Relaxed structures: P63/mmc TlInS2(0001) on Pnma Ca3AsN(110)

6 cells of TlInS2(0001) on 1 of Ca3AsN(110), with [01-10] along [001]; the film is strained by +0.8% and +0.7% in the plane and −0.5% along its normal. The learned potential PET-MAD placed the film on the substrate, for up to three pairs of terminations. DFT then relaxed up to 6 Å on each side of the interface, with the rest of the substrate held and the rest of the film rigid, and the same atoms of each slab alone.

The interface (18 As, 54 Ca, 18 In, 18 N, 36 S and 18 Tl atoms), relaxed in r2SCAN+rVV10:
162
Lattice="6.6993 0 0 0 11.616 0 0 0 60.48" pbc="T T F"
Ca 2.179 4.772 7.012
As 3.215 2.034 7.096
Ca 6.288 2.009 7.052
Ca 1.976 11.051 7.221
N 0.11 0.193 8.237
N 3.345 5.866 8.37
Ca 5.165 6.952 8.986
Ca 4.697 0.66 9.42
As 0.128 4.133 9.507
Ca 3.795 3.954 9.564
Ca 1.471 1.48 9.679
As 3.205 9.725 9.674
Ca 1.928 6.864 9.798
Ca 0.169 9.959 9.754
N 6.632 7.852 10.795
N 3.402 2.002 10.959
Ca 4.771 8.713 11.998
Ca 6.439 5.832 12.116
Ca 5.226 2.654 12.246
As 0.012 0.045 12.276
Ca 3.112 0.061 12.28
Ca 1.874 3.228 12.322
As 3.343 5.928 12.327
Ca 1.475 8.758 12.517
N 0 3.938 13.624
N 3.35 9.746 13.624
Ca 5.224 10.733 14.73
As 3.356 1.948 14.921
Ca 4.825 4.647 14.926
Ca 0.234 2.014 15.015
Ca 3.583 7.788 14.967
Ca 1.475 5.155 15.056
As 0.006 7.854 15.061
Ca 1.874 10.685 15.252
N 0 0.056 16.358
N 3.35 5.864 16.358
Ca 4.825 1.043 17.465
Ca 3.116 3.94 17.75
As 6.693 3.874 17.655
Ca 5.224 6.574 17.66
Ca 6.466 9.715 17.702
Ca 1.874 7.081 17.791
As 3.343 9.781 17.796
Ca 1.475 0.996 17.986
N 3.35 1.983 19.093
N 0 7.791 19.093
Ca 5.224 2.97 20.199
Ca 3.583 0.025 20.436
As 3.356 5.801 20.39
Ca 4.825 8.501 20.395
As 0.006 0.092 20.53
Ca 0.234 5.867 20.484
Ca 1.475 9.008 20.526
Ca 1.874 2.922 20.721
N 0 3.909 21.828
N 3.35 9.717 21.828
Ca 4.825 4.897 22.934
As 6.693 7.727 23.125
Ca 5.224 10.427 23.13
Ca 6.466 1.952 23.171
Ca 3.116 7.794 23.219
As 3.343 2.018 23.265
Ca 1.874 10.934 23.26
Ca 1.475 4.849 23.456
N 0 0.028 24.562
N 3.35 5.836 24.562
Ca 5.224 6.823 25.669
As 3.38 9.598 25.812
Ca 4.806 0.707 25.868
Ca 1.443 1.32 25.938
Ca 3.598 3.868 25.923
Ca 0.333 9.716 25.948
As 6.693 3.988 26.012
Ca 1.882 6.747 26.212
N 3.297 1.948 27.264
N 0.039 7.738 27.432
As 6.622 11.589 28.244
Ca 4.919 8.972 28.286
Ca 6.29 5.685 28.528
Ca 2.937 11.606 28.626
Ca 5.123 2.567 28.694
As 3.357 5.8 28.675
Ca 1.809 3.159 28.751
Ca 1.669 8.417 29.118
N 3.409 9.696 30.065
N 6.543 3.944 30.258
As 3.289 1.77 30.904
Tl 5.583 11.434 30.939
Tl 1.104 5.858 31.227
Tl 4.959 8.21 31.266
Ca 4.533 4.392 31.492
Ca 0.627 2.464 31.938
Ca 2.531 10.631 31.987
S 1.546 4.48 33.721
S 4.814 6.359 33.693
S 1.445 8.469 33.734
S 4.985 2.586 33.848
S 4.702 10.234 33.839
S 1.401 0.618 33.971
In 0.348 6.461 35.087
In 3.692 0.623 35.243
In 3.751 4.514 35.22
In 3.619 8.372 35.237
In 0.32 10.253 35.285
In 0.309 2.584 35.441
S 2.545 6.429 36.587
S 5.904 8.312 36.622
S 5.861 0.593 36.736
S 2.609 2.61 36.66
S 5.957 4.597 36.701
S 2.546 10.319 36.756
Tl 1.443 0.634 38.941
Tl 4.792 2.57 38.941
Tl 1.443 4.506 38.941
Tl 4.792 6.442 38.941
Tl 1.443 8.378 38.941
Tl 4.792 10.314 38.941
S 5.908 0.631 41.205
S 2.558 2.567 41.205
S 5.908 4.503 41.205
S 2.558 6.439 41.205
S 5.908 8.375 41.205
S 2.558 10.311 41.205
In 3.674 0.632 42.639
In 0.324 2.568 42.639
In 3.674 4.504 42.639
In 0.324 6.44 42.639
In 3.674 8.376 42.639
In 0.324 10.312 42.639
S 1.439 0.633 44.074
S 4.789 2.569 44.074
S 1.439 4.505 44.074
S 4.789 6.441 44.074
S 1.439 8.377 44.074
S 4.789 10.313 44.074
Tl 5.905 0.631 46.338
Tl 2.555 2.567 46.338
Tl 5.905 4.503 46.338
Tl 2.555 6.439 46.338
Tl 5.905 8.375 46.338
Tl 2.555 10.311 46.338
S 1.416 0.631 48.598
S 4.809 2.567 48.604
S 1.416 4.503 48.598
S 4.809 6.439 48.604
S 1.416 8.375 48.598
S 4.809 10.311 48.604
In 3.647 0.629 50.032
In 0.341 2.567 50.028
In 3.647 4.501 50.032
In 0.341 6.439 50.028
In 3.647 8.373 50.032
In 0.341 10.311 50.028
S 2.566 2.564 51.44
S 2.566 6.436 51.44
S 2.566 10.309 51.44
S 5.877 0.629 51.478
S 5.877 4.501 51.478
S 5.877 8.373 51.478
Tl 4.749 2.565 53.412
Tl 4.749 6.437 53.412
Tl 4.749 10.309 53.412

The strained slab of P63/mmc TlInS2(0001) alone (18 In, 36 S and 18 Tl atoms), relaxed in r2SCAN+rVV10:
72
Lattice="6.6993 0 0 0 11.616 0 0 0 35.84" pbc="T T F"
Tl 5.929 0.767 7.172
Tl 2.55 6.308 7.205
Tl 5.915 8.378 7.199
S 1.411 0.626 9.125
S 4.793 2.548 9.136
S 1.456 4.527 9.142
S 4.772 6.473 9.09
S 1.439 8.327 9.082
S 4.828 10.303 9.08
In 3.663 0.664 10.532
In 0.302 2.535 10.538
In 0.329 10.343 10.543
In 3.642 4.48 10.558
In 0.362 6.42 10.565
In 3.7 8.367 10.561
S 2.581 10.301 11.931
S 5.879 0.612 12.023
S 2.532 2.562 12.003
S 5.886 4.509 11.957
S 2.587 6.454 12.009
S 5.938 8.374 11.963
Tl 1.444 0.629 14.244
Tl 4.794 2.565 14.244
Tl 1.444 4.501 14.244
Tl 4.794 6.437 14.244
Tl 1.444 8.373 14.244
Tl 4.794 10.309 14.244
S 5.91 0.626 16.508
S 2.56 2.562 16.508
S 5.91 4.498 16.508
S 2.56 6.434 16.508
S 5.91 8.37 16.508
S 2.56 10.306 16.508
In 3.675 0.627 17.942
In 0.326 2.563 17.942
In 3.675 4.499 17.942
In 0.326 6.435 17.942
In 3.675 8.371 17.942
In 0.326 10.307 17.942
S 1.441 0.628 19.377
S 4.791 2.564 19.377
S 1.441 4.5 19.377
S 4.791 6.436 19.377
S 1.441 8.372 19.377
S 4.791 10.308 19.377
Tl 5.907 0.626 21.641
Tl 2.557 2.562 21.641
Tl 5.907 4.498 21.641
Tl 2.557 6.434 21.641
Tl 5.907 8.37 21.641
Tl 2.557 10.306 21.641
S 1.417 0.626 23.901
S 4.811 2.562 23.907
S 1.417 4.498 23.901
S 4.811 6.434 23.907
S 1.417 8.37 23.901
S 4.811 10.306 23.907
In 3.649 0.625 25.335
In 0.342 2.562 25.331
In 3.649 4.496 25.335
In 0.342 6.434 25.331
In 3.649 8.368 25.335
In 0.342 10.306 25.331
S 2.568 2.56 26.743
S 2.568 6.432 26.743
S 2.568 10.304 26.743
S 5.879 0.625 26.781
S 5.879 4.497 26.781
S 5.879 8.369 26.781
Tl 4.751 2.56 28.715
Tl 4.751 6.432 28.715
Tl 4.751 10.304 28.715

The interface (18 As, 54 Ca, 18 In, 18 N, 36 S and 18 Tl atoms), relaxed in r2SCAN+rVV10:
162
Lattice="6.6993 0 0 0 11.616 0 0 0 60.48" pbc="T T F"
Ca 2.893 4.902 6.749
As 3.323 2.11 7.22
Ca 6.506 2.101 7.301
Ca 4.428 11.029 7.383
N 6.348 0.128 8.318
N 3.537 5.907 8.478
Ca 5.572 6.505 9.148
Ca 1.729 1.141 9.653
Ca 3.531 3.939 9.742
Ca 0.223 9.886 9.664
As 0.072 3.805 9.885
Ca 2.235 7.082 9.888
As 3.271 9.95 9.882
Ca 5.044 0.95 10.033
N 0.052 7.795 10.847
N 3.346 2.026 11.179
Ca 4.846 8.756 12.099
Ca 6.552 5.821 12.269
As 0.003 11.6 12.438
Ca 3.079 0.074 12.487
Ca 5.183 2.758 12.481
Ca 1.874 3.228 12.487
As 3.343 5.928 12.492
Ca 1.475 8.758 12.682
N 0 3.938 13.789
N 3.35 9.746 13.789
Ca 5.224 10.733 14.895
As 3.356 1.948 15.086
Ca 4.825 4.647 15.091
Ca 3.583 7.788 15.132
Ca 0.234 2.014 15.18
Ca 1.475 5.155 15.221
As 0.006 7.854 15.226
Ca 1.874 10.685 15.417
N 0 0.056 16.523
N 3.35 5.864 16.523
Ca 4.825 1.043 17.63
As 6.693 3.874 17.82
Ca 5.224 6.574 17.825
Ca 3.116 3.94 17.914
Ca 6.466 9.715 17.867
Ca 1.874 7.081 17.956
As 3.343 9.781 17.961
Ca 1.475 0.996 18.151
N 3.35 1.983 19.258
N 0 7.791 19.258
Ca 5.224 2.97 20.364
Ca 3.583 0.025 20.601
As 3.356 5.801 20.555
Ca 0.234 5.867 20.649
Ca 4.825 8.501 20.56
As 0.006 0.092 20.695
Ca 1.475 9.008 20.69
Ca 1.874 2.922 20.886
N 0 3.909 21.992
N 3.35 9.717 21.992
Ca 4.825 4.897 23.099
Ca 6.466 1.952 23.336
As 6.693 7.727 23.29
Ca 5.224 10.427 23.294
As 3.343 2.018 23.43
Ca 3.116 7.794 23.384
Ca 1.874 10.934 23.425
Ca 1.475 4.849 23.621
N 0 0.028 24.727
N 3.35 5.836 24.727
Ca 5.224 6.823 25.833
Ca 4.917 0.902 26.045
As 3.368 9.665 26.014
Ca 1.568 1.184 26.103
Ca 3.505 3.924 26.137
Ca 0.114 9.752 26.102
As 0.005 3.924 26.179
Ca 1.904 6.889 26.329
N 3.339 1.957 27.466
N 6.679 7.772 27.587
As 6.654 0.068 28.452
Ca 4.623 8.526 28.577
Ca 0.031 5.689 28.68
As 3.399 5.7 28.676
Ca 3.4 11.583 28.807
Ca 1.653 2.867 28.892
Ca 4.956 2.895 28.963
Ca 1.229 9.081 29.094
N 3.227 9.541 30.169
N 0.024 4.017 30.586
As 3.209 1.758 31.086
Tl 0.611 0.348 31.259
Tl 2.923 7.46 31.264
Tl 5.744 6.03 31.57
Ca 2.03 4.342 31.936
Ca 3.696 10.622 32.159
Ca 5.624 2.719 32.348
S 4.443 4.641 33.903
S 1.152 6.415 34.039
S 4.55 8.565 34.043
S 1.151 2.713 34.132
S 1.348 10.4 34.098
S 4.643 0.741 34.22
In 3.416 6.578 35.414
In 0.101 8.459 35.382
In 0.139 0.665 35.546
In 3.447 2.663 35.534
In 0.127 4.615 35.604
In 3.453 10.352 35.669
S 2.403 4.61 36.938
S 5.628 6.555 36.863
S 2.324 0.743 36.99
S 5.67 2.697 36.967
S 2.282 8.395 36.952
S 5.723 10.35 36.99
Tl 4.567 0.716 39.215
Tl 1.217 2.652 39.215
Tl 4.567 4.588 39.215
Tl 1.217 6.524 39.215
Tl 4.567 8.46 39.215
Tl 1.217 10.396 39.215
S 2.333 0.713 41.479
S 5.682 2.649 41.479
S 2.333 4.585 41.479
S 5.682 6.521 41.479
S 2.333 8.457 41.479
S 5.682 10.393 41.479
In 0.098 0.714 42.913
In 3.448 2.65 42.913
In 0.098 4.586 42.913
In 3.448 6.522 42.913
In 0.098 8.458 42.913
In 3.448 10.394 42.913
S 4.563 0.715 44.347
S 1.214 2.651 44.347
S 4.563 4.587 44.347
S 1.214 6.523 44.347
S 4.563 8.459 44.347
S 1.214 10.395 44.347
Tl 2.33 0.713 46.612
Tl 5.679 2.649 46.612
Tl 2.33 4.585 46.612
Tl 5.679 6.521 46.612
Tl 2.33 8.457 46.612
Tl 5.679 10.393 46.612
S 4.54 0.713 48.872
S 1.234 2.649 48.878
S 4.54 4.585 48.872
S 1.234 6.521 48.878
S 4.54 8.457 48.872
S 1.234 10.393 48.878
In 0.071 0.711 50.306
In 3.464 2.649 50.302
In 0.071 4.583 50.306
In 3.464 6.521 50.302
In 0.071 8.455 50.306
In 3.464 10.393 50.302
S 5.69 2.647 51.714
S 5.69 6.519 51.714
S 5.69 10.391 51.714
S 2.301 0.712 51.751
S 2.301 4.583 51.751
S 2.301 8.456 51.751
Tl 1.174 2.647 53.686
Tl 1.174 6.519 53.686
Tl 1.174 10.391 53.686
